Relaxed crystal structures

La5SbTe5 (C2/m), relaxed in r2SCAN+rVV10:
{"group": "C2/m", "cell": {"a": 14.442, "b": 6.462, "c": 9.118, "beta": 108.35}, "sites": [["La", "2a", 0, 0, 0], ["La", "4i", 0.3365, 0, 0.667], ["La", "4i", 0.3375, 0, 0.1703], ["Sb", "2b", 0, 0.5, 0], ["Te", "2d", 0, 0.5, 0.5], ["Te", "4i", 0.1654, 0, 0.3359], ["Te", "4i", 0.167, 0, 0.8315]]}

CeAg8Te6 (R-3), relaxed in r2SCAN+rVV10:
{"group": "R-3", "cell": {"a": 7.725, "c": 22.395}, "sites": [["Ag", "6c", 0, 0, 0.4346], ["Ag", "18f", 0.0285, 0.2568, 0.1388], ["Ce", "3a", 0, 0, 0], ["Te", "18f", 0.004, 0.6984, 0.7369]]}

Nd5SbTe4 (I4/m), relaxed in r2SCAN+rVV10:
{"group": "I4/m", "cell": {"a": 10.024, "c": 6.336}, "sites": [["Nd", "2a", 0, 0, 0], ["Nd", "8h", 0.2064, 0.4004, 0], ["Sb", "2b", 0, 0, 0.5], ["Te", "8h", 0.0979, 0.6985, 0]]}

Ir3Te8 (R-3), relaxed in r2SCAN+rVV10:
{"group": "R-3", "cell": {"a": 9.196, "c": 11.026}, "sites": [["Ir", "9d", 0.5, 0, 0.5], ["Te", "6c", 0, 0, 0.132], ["Te", "18f", 0.0019, 0.2516, 0.6214]]}

IrOs3Te8 (R-3), relaxed in r2SCAN+rVV10:
{"group": "R-3", "cell": {"a": 9.092, "c": 11.104}, "sites": [["Os", "9d", 0.5, 0, 0.5], ["Ir", "3b", 0, 0, 0.5], ["Te", "6c", 0, 0, 0.1296], ["Te", "18f", 0.0069, 0.2558, 0.6242]]}
